Relaxed structures: Im-3m Li(110) on P63/mcm Sc5Ge3(10-10)

16 cells of Li(110) on 3 of Sc5Ge3(10-10), with [1-10] along [1-213]; the film is strained by +3.8% and −1.2% in the plane and −1.4% along its normal. The learned potential PET-MAD placed the film on the substrate, for up to three pairs of terminations. DFT then relaxed up to 6 Å on each side of the interface, with the rest of the substrate held and the rest of the film rigid, and the same atoms of each slab alone.

The interface (Ge36Li80Sc60), relaxed in r2SCAN+rVV10:
176
Lattice="5.8889 7.9262 0 -11.7778 7.9262 0 0 0 38.4" pbc="T T F"
Ge 1.477 2.271 7.323
Ge -7.353 5.652 7.324
Ge -1.464 5.652 7.324
Ge -4.412 10.198 7.323
Ge 1.477 10.198 7.323
Ge -7.353 13.578 7.324
Sc -0.001 0.003 7.763
Sc -8.833 7.922 7.762
Sc -5.889 7.929 7.763
Sc -2.944 7.922 7.762
Sc -0.001 7.929 7.763
Sc 2.945 7.922 7.762
Sc -1.482 3.044 8.176
Sc -4.428 4.881 8.169
Sc 1.461 4.881 8.169
Sc -7.371 10.97 8.176
Sc -1.482 10.97 8.176
Sc -4.428 12.807 8.169
Sc 1.468 2.044 9.989
Sc -7.362 5.883 9.991
Sc -1.473 5.883 9.991
Ge -10.309 7.018 9.989
Ge -4.42 7.018 9.989
Ge 1.469 7.018 9.989
Ge -7.364 8.834 9.99
Ge -1.475 8.834 9.99
Ge 4.414 8.834 9.99
Sc -4.421 9.97 9.989
Sc 1.468 9.97 9.989
Sc -7.362 13.809 9.991
Sc -1.477 3.022 11.643
Sc -4.417 4.904 11.642
Sc 1.472 4.904 11.642
Sc -7.366 10.948 11.643
Sc -1.477 10.948 11.643
Sc -4.417 12.831 11.642
Sc 0 0 12.257
Sc -8.833 7.926 12.257
Sc -5.889 7.926 12.257
Sc -2.945 7.926 12.257
Sc 0 7.926 12.257
Sc 2.945 7.926 12.257
Ge 1.472 2.405 12.669
Ge -7.361 5.522 12.669
Ge -1.472 5.522 12.669
Ge -4.417 10.331 12.669
Ge 1.472 10.331 12.669
Ge -7.361 13.448 12.669
Ge -1.472 1.559 14.134
Ge -4.417 6.368 14.134
Ge 1.472 6.368 14.134
Ge -7.361 9.485 14.134
Ge -1.472 9.485 14.134
Ge -4.417 14.294 14.134
Sc -5.889 3.963 14.545
Sc -2.945 3.963 14.545
Sc 0 3.963 14.545
Sc 2.944 3.963 14.545
Sc -5.889 11.889 14.545
Sc -2.944 11.889 14.545
Sc -7.36 6.972 15.168
Sc -1.473 6.975 15.181
Sc 4.413 6.974 15.17
Sc -10.306 8.88 15.168
Sc -4.413 8.879 15.169
Sc 1.472 8.877 15.181
Sc -1.467 1.886 16.845
Ge -4.424 3.087 16.82
Ge 1.461 3.096 16.803
Ge -1.465 4.838 16.819
Sc -4.423 6.039 16.846
Sc 1.482 6.038 16.834
Sc -7.353 9.792 16.823
Sc -1.484 9.812 16.834
Ge -4.402 11.024 16.79
Ge -7.377 12.753 16.789
Ge -1.459 12.755 16.804
Sc -4.427 13.986 16.822
Sc -10.315 8.901 18.549
Sc 4.428 6.944 18.569
Sc -7.356 6.95 18.552
Sc -1.491 6.976 18.605
Sc -4.43 8.905 18.57
Sc 1.501 8.874 18.6
Sc -5.889 11.888 18.934
Sc -2.945 3.966 18.991
Sc 0.019 4.005 19.009
Sc -8.801 11.799 18.985
Sc -0.022 11.835 19.012
Sc -2.978 11.983 18.984
Ge 1.607 6.255 19.527
Ge -7.239 9.511 19.506
Ge -1.624 9.594 19.527
Ge -4.543 14.267 19.505
Ge -1.478 1.627 19.582
Ge -4.42 6.294 19.584
Li 0.095 0.235 21.256
Li -5.993 7.682 21.258
Li 3.005 7.67 21.292
Li -3.012 8.155 21.287
Li -8.791 6.268 21.494
Li -0.019 6.301 21.523
Li 0.004 9.496 21.516
Li -8.886 9.566 21.49
Li -3.048 2.475 21.593
Li -2.862 5.434 21.603
Li -5.889 10.415 21.596
Li -5.902 13.356 21.594
Li -0.152 3.004 21.696
Li -5.756 4.906 21.698
Li 2.707 4.875 21.699
Li -2.727 10.951 21.692
Li -1.445 1.405 23.998
Li 1.531 2.511 24.023
Li -4.396 3.458 23.994
Li -1.489 4.469 23.993
Li -7.421 5.429 24.029
Li -4.449 6.524 23.997
Li 4.344 6.451 23.98
Li -10.335 7.477 23.973
Li -1.497 7.479 23.976
Li -7.337 8.384 23.974
Li 1.496 8.375 23.98
Li -4.347 9.404 23.981
Li -7.372 11.455 23.988
Li -4.404 12.33 23.984
Li 1.36 5.445 24.175
Li -1.358 10.419 24.167
Li 0.004 0.499 26.459
Li -2.94 2.481 26.459
Li 0.004 3.471 26.459
Li -5.885 4.462 26.459
Li 2.949 4.462 26.459
Li -2.94 5.453 26.459
Li -8.829 6.444 26.459
Li 0.004 6.444 26.459
Li -5.885 7.434 26.459
Li 2.949 7.434 26.459
Li -2.94 8.425 26.459
Li -8.829 9.416 26.459
Li 0.004 9.416 26.459
Li -5.885 10.407 26.459
Li -2.94 11.398 26.459
Li -5.885 13.379 26.459
Li -1.471 1.487 28.849
Li 1.473 2.478 28.849
Li -4.416 3.468 28.849
Li -1.471 4.459 28.849
Li -7.36 5.45 28.849
Li 1.473 5.45 28.849
Li -4.416 6.441 28.849
Li 4.418 6.441 28.849
Li -10.305 7.431 28.849
Li -1.471 7.431 28.849
Li -7.36 8.422 28.849
Li 1.473 8.422 28.849
Li -4.416 9.413 28.849
Li -1.471 10.404 28.849
Li -7.36 11.395 28.849
Li -4.416 12.385 28.849
Li -0.001 0.502 31.187
Li -2.946 2.484 31.187
Li -0.001 3.474 31.187
Li -5.89 4.465 31.187
Li 2.943 4.465 31.187
Li -2.946 5.456 31.187
Li -8.835 6.447 31.187
Li -0.001 6.447 31.187
Li -5.89 7.438 31.187
Li 2.943 7.438 31.187
Li -2.946 8.428 31.187
Li -8.835 9.419 31.187
Li -0.001 9.419 31.187
Li -5.89 10.41 31.187
Li -2.946 11.401 31.187
Li -5.89 13.382 31.187

The strained slab of Im-3m Li(110) alone (Li80), relaxed in r2SCAN+rVV10:
80
Lattice="5.8889 7.9262 0 -11.7778 7.9262 0 0 0 23.04" pbc="T T F"
Li 0.002 0.497 6.795
Li -2.942 2.479 6.795
Li 0.002 3.47 6.795
Li -5.887 4.46 6.795
Li 2.947 4.46 6.795
Li -2.942 5.451 6.795
Li -8.831 6.442 6.795
Li 0.002 6.442 6.795
Li -5.887 7.433 6.795
Li 2.947 7.433 6.795
Li -2.942 8.424 6.795
Li -8.831 9.414 6.795
Li 0.002 9.414 6.795
Li -5.887 10.405 6.795
Li -2.942 11.396 6.795
Li -5.887 13.377 6.795
Li -1.466 1.484 9.132
Li 1.478 2.475 9.132
Li -4.411 3.466 9.132
Li -1.466 4.457 9.132
Li -7.355 5.447 9.132
Li 1.478 5.447 9.132
Li -4.411 6.438 9.132
Li 4.423 6.438 9.132
Li -10.3 7.429 9.132
Li -1.466 7.429 9.132
Li -7.355 8.419 9.132
Li 1.478 8.419 9.132
Li -4.411 9.41 9.132
Li -1.466 10.401 9.132
Li -7.355 11.392 9.132
Li -4.411 12.383 9.132
Li 0.008 0.493 11.517
Li -2.936 2.475 11.517
Li 0.008 3.466 11.517
Li -5.881 4.456 11.517
Li 2.953 4.456 11.517
Li -2.936 5.447 11.517
Li -8.825 6.438 11.517
Li 0.008 6.438 11.517
Li -5.881 7.429 11.517
Li 2.953 7.429 11.517
Li -2.936 8.419 11.517
Li -8.825 9.41 11.517
Li 0.008 9.41 11.517
Li -5.881 10.401 11.517
Li -2.936 11.392 11.517
Li -5.881 13.373 11.517
Li -1.467 1.481 13.907
Li 1.477 2.472 13.907
Li -4.412 3.462 13.907
Li -1.467 4.453 13.907
Li -7.356 5.444 13.907
Li 1.477 5.444 13.907
Li -4.412 6.435 13.907
Li 4.421 6.435 13.907
Li -10.301 7.426 13.907
Li -1.467 7.426 13.907
Li -7.356 8.416 13.907
Li 1.477 8.416 13.907
Li -4.412 9.407 13.907
Li -1.467 10.398 13.907
Li -7.356 11.389 13.907
Li -4.412 12.38 13.907
Li 0.002 0.496 16.245
Li -2.942 2.478 16.245
Li 0.002 3.469 16.245
Li -5.886 4.46 16.245
Li 2.947 4.46 16.245
Li -2.942 5.45 16.245
Li -8.831 6.441 16.245
Li 0.002 6.441 16.245
Li -5.886 7.432 16.245
Li 2.947 7.432 16.245
Li -2.942 8.423 16.245
Li -8.831 9.413 16.245
Li 0.003 9.413 16.245
Li -5.886 10.404 16.245
Li -2.942 11.395 16.245
Li -5.886 13.376 16.245

The interface (Ge36Li80Sc60), relaxed in r2SCAN+rVV10:
176
Lattice="5.8889 7.9262 0 -11.7778 7.9262 0 0 0 38.4" pbc="T T F"
Sc -7.362 6.857 7.617
Sc -1.474 6.857 7.617
Sc 4.415 6.857 7.617
Sc -10.307 8.998 7.616
Sc -4.418 8.998 7.616
Sc 1.471 8.998 7.616
Sc -5.885 3.963 8.148
Sc -2.944 3.964 8.146
Sc 0.004 3.963 8.148
Sc 2.945 3.964 8.146
Sc -5.885 11.889 8.148
Sc -2.944 11.89 8.146
Ge -1.468 1.539 8.282
Ge -4.415 6.387 8.287
Ge 1.474 6.387 8.287
Ge -7.356 9.465 8.282
Ge -1.467 9.465 8.282
Ge -4.415 14.313 8.287
Ge 1.476 2.418 9.993
Ge -7.359 5.509 9.995
Ge -1.47 5.509 9.995
Ge -4.414 10.344 9.993
Ge 1.475 10.344 9.993
Ge -7.359 13.435 9.995
Sc 0 0.002 10.353
Sc -8.832 7.927 10.355
Sc -5.889 7.928 10.353
Sc -2.943 7.927 10.355
Sc 0 7.928 10.353
Sc 2.945 7.927 10.355
Sc -1.474 2.99 10.999
Sc -4.417 4.936 10.999
Sc 1.471 4.936 10.999
Sc -7.362 10.916 10.999
Sc -1.474 10.916 10.999
Sc -4.417 12.863 10.999
Sc 1.472 2.054 12.643
Sc -7.361 5.872 12.643
Sc -1.472 5.872 12.643
Ge -10.306 7.08 12.643
Ge -4.417 7.08 12.643
Ge 1.472 7.08 12.643
Ge -7.361 8.772 12.643
Ge -1.472 8.772 12.643
Ge 4.417 8.772 12.643
Sc -4.417 9.98 12.643
Sc 1.472 9.98 12.643
Sc -7.361 13.799 12.643
Sc -1.472 3.008 14.297
Sc -4.417 4.918 14.297
Sc 1.472 4.918 14.297
Sc -7.361 10.935 14.297
Sc -1.472 10.935 14.297
Sc -4.417 12.844 14.297
Sc -8.834 7.93 14.921
Sc -5.892 7.923 14.916
Sc -2.948 7.925 14.922
Sc 0.003 7.926 14.908
Sc 2.948 7.924 14.912
Sc -5.886 15.848 14.917
Ge 1.476 2.404 15.343
Ge -7.359 5.525 15.332
Ge -1.475 5.525 15.329
Ge -4.443 10.331 15.342
Ge 1.487 10.325 15.329
Ge -7.353 13.441 15.347
Ge -1.464 1.533 16.814
Ge -4.435 6.388 16.821
Ge 1.471 6.386 16.806
Ge -7.351 9.49 16.814
Ge -1.46 9.462 16.803
Ge -4.408 14.301 16.806
Sc -2.947 3.976 17.204
Sc -0.007 3.975 17.205
Sc 2.941 3.958 17.24
Sc -2.941 11.871 17.176
Sc 0.014 11.867 17.188
Sc -5.886 11.898 17.286
Sc 4.401 6.942 17.834
Sc -7.346 6.981 17.85
Sc -1.458 6.966 17.823
Sc -4.414 8.895 17.844
Sc 1.468 8.895 17.832
Sc -10.338 8.886 17.86
Sc -1.397 2.133 19.427
Ge -1.524 4.916 19.434
Sc 1.451 5.863 19.414
Sc -1.436 10.004 19.426
Ge -1.437 12.766 19.38
Sc -4.307 13.779 19.43
Ge -4.387 3.021 19.464
Ge 1.399 3.042 19.493
Sc -4.566 5.807 19.472
Sc -7.341 9.98 19.458
Ge -4.337 10.951 19.526
Ge -7.411 12.84 19.547
Li 5.326 7.33 20.766
Li -5.12 8.57 20.808
Li -7.311 6.898 20.911
Li -9.594 8.546 20.876
Li -2.316 6.943 21.015
Li 0.025 7.973 21.144
Li 2.336 9.015 21.081
Li -2.895 3.951 21.43
Li -5.846 11.939 21.417
Li -8.9 11.585 21.469
Li -0.015 11.649 21.464
Li -2.832 12.335 21.478
Li -0.104 4.712 21.554
Li 3.253 6.304 21.636
Li -3.199 9.786 21.736
Li 0.309 2.097 21.805
Li -4.528 14.287 23.206
Li -7.142 9.818 23.255
Li -4.471 5.324 23.571
Li 1.411 7.069 23.636
Li 4.482 8.245 23.582
Li -1.285 9.102 23.594
Li -4.382 8.092 23.739
Li 1.531 10.164 23.745
Li -1.502 6.131 23.802
Li -7.407 6.949 23.756
Li -1.462 3.154 23.862
Li 1.511 4.23 23.899
Li -4.4 11.237 23.914
Li -1.463 11.923 23.934
Li -7.285 12.931 23.877
Li -9.985 9.188 23.953
Li 0.073 2.194 26.189
Li -2.872 4.176 26.189
Li 0.073 5.166 26.189
Li -5.816 6.157 26.189
Li 3.017 6.157 26.189
Li -2.872 7.148 26.189
Li -8.761 8.139 26.189
Li 0.073 8.139 26.189
Li -5.816 9.13 26.189
Li 3.017 9.13 26.189
Li -2.872 10.12 26.189
Li -8.761 11.111 26.189
Li 0.073 11.111 26.189
Li -5.816 12.102 26.189
Li -2.872 13.092 26.189
Li -5.816 15.074 26.189
Li -1.403 3.182 28.579
Li 1.542 4.173 28.579
Li -4.347 5.163 28.579
Li -1.403 6.154 28.579
Li -7.292 7.145 28.579
Li 1.542 7.145 28.579
Li -4.347 8.136 28.579
Li 4.486 8.136 28.579
Li -10.236 9.127 28.579
Li -1.403 9.127 28.579
Li -7.292 10.117 28.579
Li 1.542 10.117 28.579
Li -4.347 11.108 28.579
Li -1.403 12.099 28.579
Li -7.292 13.089 28.579
Li -4.347 14.08 28.579
Li 0.067 2.197 30.917
Li -2.877 4.179 30.917
Li 0.067 5.17 30.917
Li -5.822 6.16 30.917
Li 3.011 6.16 30.917
Li -2.877 7.151 30.917
Li -8.766 8.142 30.917
Li 0.067 8.142 30.917
Li -5.822 9.133 30.917
Li 3.011 9.133 30.917
Li -2.877 10.123 30.917
Li -8.766 11.114 30.917
Li 0.067 11.114 30.917
Li -5.822 12.105 30.917
Li -2.877 13.096 30.917
Li -5.822 15.077 30.917

The interface (Ge36Li80Sc60), relaxed in r2SCAN+rVV10:
176
Lattice="5.8889 7.9262 0 -11.7778 7.9262 0 0 0 38.4" pbc="T T F"
Sc -1.481 2.246 7.376
Sc -4.415 5.685 7.381
Sc 1.474 5.685 7.381
Sc -7.37 10.172 7.376
Sc -1.481 10.172 7.376
Sc -4.415 13.611 7.381
Ge -4.419 2.982 7.478
Ge 1.47 2.982 7.478
Ge -1.469 4.944 7.483
Ge -4.419 10.909 7.478
Ge -7.358 12.87 7.483
Ge -1.469 12.87 7.483
Sc -7.362 6.955 9.112
Sc -1.474 6.955 9.112
Sc 4.415 6.955 9.112
Sc -10.308 8.899 9.112
Sc -4.419 8.899 9.112
Sc 1.47 8.899 9.112
Sc -5.888 3.963 9.727
Sc -2.944 3.964 9.727
Sc 0.001 3.963 9.727
Sc 2.945 3.964 9.727
Sc -5.888 11.889 9.727
Sc -2.944 11.89 9.727
Ge -1.469 1.541 10.036
Ge -4.413 6.386 10.042
Ge 1.476 6.386 10.042
Ge -7.358 9.467 10.036
Ge -1.469 9.467 10.036
Ge -4.413 14.312 10.042
Ge 1.475 2.403 11.591
Ge -7.359 5.523 11.594
Ge -1.47 5.523 11.594
Ge -4.414 10.329 11.591
Ge 1.475 10.329 11.591
Ge -7.359 13.45 11.594
Sc 0.002 0 11.978
Sc -8.832 7.927 11.98
Sc -5.887 7.926 11.978
Sc -2.943 7.927 11.98
Sc 0.002 7.926 11.978
Sc 2.946 7.927 11.98
Sc -1.472 3.008 12.604
Sc -4.417 4.918 12.604
Sc 1.472 4.918 12.604
Sc -7.361 10.935 12.604
Sc -1.472 10.935 12.604
Sc -4.417 12.844 12.604
Sc 1.472 2.054 14.257
Sc -7.361 5.872 14.257
Sc -1.472 5.872 14.257
Ge -10.306 7.08 14.257
Ge -4.417 7.08 14.257
Ge 1.472 7.08 14.257
Ge -7.361 8.772 14.257
Ge -1.472 8.772 14.257
Ge 4.417 8.772 14.257
Sc -4.417 9.98 14.257
Sc 1.472 9.98 14.257
Sc -7.361 13.799 14.257
Sc -1.474 2.992 15.92
Sc -4.405 4.94 15.923
Sc 1.474 4.933 15.918
Sc -7.373 10.912 15.921
Sc -1.463 10.928 15.915
Sc -4.422 12.85 15.913
Sc -8.84 7.918 16.56
Sc -5.89 7.923 16.583
Sc -2.94 7.939 16.561
Sc 0.003 7.925 16.561
Sc 2.943 7.928 16.556
Sc 5.884 7.921 16.561
Ge 1.473 2.418 16.928
Ge -7.364 5.52 16.944
Ge -1.482 5.507 16.929
Ge -4.42 10.33 16.944
Ge 1.471 10.351 16.933
Ge -7.37 13.427 16.93
Ge -1.478 1.528 18.501
Ge -4.392 6.404 18.499
Ge 1.479 6.396 18.501
Ge -7.382 9.447 18.494
Ge -1.459 9.471 18.493
Ge -4.428 14.307 18.491
Sc -5.887 4.012 18.773
Sc -2.935 3.958 18.807
Sc -0.001 3.966 18.768
Sc 2.933 3.956 18.801
Sc -5.894 11.848 18.763
Sc -2.946 11.885 18.768
Sc -1.427 6.906 19.336
Sc 4.413 6.885 19.347
Sc -10.359 8.944 19.335
Sc -7.388 6.918 19.417
Sc -4.4 8.933 19.418
Sc 1.463 8.964 19.35
Li -1.391 10.117 20.995
Li -4.523 13.64 20.98
Li -1.472 1.9 21.103
Li 1.49 5.989 21.098
Li -4.264 6.202 21.098
Li -7.493 9.647 21.08
Li -7.256 12.373 21.642
Li 1.446 3.123 21.683
Li -4.525 3.441 21.655
Li -1.424 4.764 21.677
Li -4.362 10.919 21.701
Li -1.55 12.868 21.709
Li -1.478 7.734 22.221
Li -10.129 8.056 22.195
Li 4.437 7.227 22.301
Li 1.574 8.56 22.302
Li -5.952 7.889 22.867
Li -3.353 8.892 23.868
Li -2.861 2.846 23.987
Li 2.923 4.992 23.989
Li -2.902 5.844 24.011
Li -8.466 6.821 23.98
Li -8.807 9.926 24.012
Li -0.267 9.949 24.008
Li -5.555 13.725 24.006
Li -0.093 1.089 24.082
Li 0.02 3.913 24.122
Li -5.727 5.011 24.077
Li 0.198 6.728 24.099
Li -6.008 10.767 24.076
Li -2.906 11.812 24.083
Li 2.988 7.877 24.463
Li -1.427 1.939 26.464
Li 1.517 2.93 26.464
Li -4.372 3.921 26.464
Li -1.427 4.912 26.464
Li -7.316 5.902 26.464
Li 1.517 5.902 26.464
Li -4.371 6.893 26.464
Li 4.462 6.893 26.464
Li -10.26 7.884 26.464
Li -1.427 7.884 26.464
Li -7.316 8.875 26.464
Li 1.517 8.875 26.464
Li -4.372 9.866 26.464
Li -1.427 10.856 26.464
Li -7.316 11.847 26.464
Li -4.372 12.838 26.464
Li 0.042 0.946 28.854
Li -2.903 2.927 28.854
Li 0.042 3.918 28.854
Li -5.847 4.909 28.854
Li 2.986 4.909 28.854
Li -2.903 5.899 28.854
Li -8.791 6.89 28.854
Li 0.042 6.89 28.854
Li -5.847 7.881 28.854
Li 2.986 7.881 28.854
Li -2.903 8.872 28.854
Li -8.791 9.863 28.854
Li 0.042 9.863 28.854
Li -5.847 10.853 28.854
Li -2.903 11.844 28.854
Li -5.847 13.826 28.854
Li -1.433 1.943 31.192
Li 1.512 2.933 31.192
Li -4.377 3.924 31.192
Li -1.433 4.915 31.192
Li -7.322 5.906 31.192
Li 1.512 5.906 31.192
Li -4.377 6.896 31.192
Li 4.456 6.896 31.192
Li -10.266 7.887 31.192
Li -1.433 7.887 31.192
Li -7.322 8.878 31.192
Li 1.512 8.878 31.192
Li -4.377 9.869 31.192
Li -1.433 10.86 31.192
Li -7.322 11.85 31.192
Li -4.377 12.841 31.192
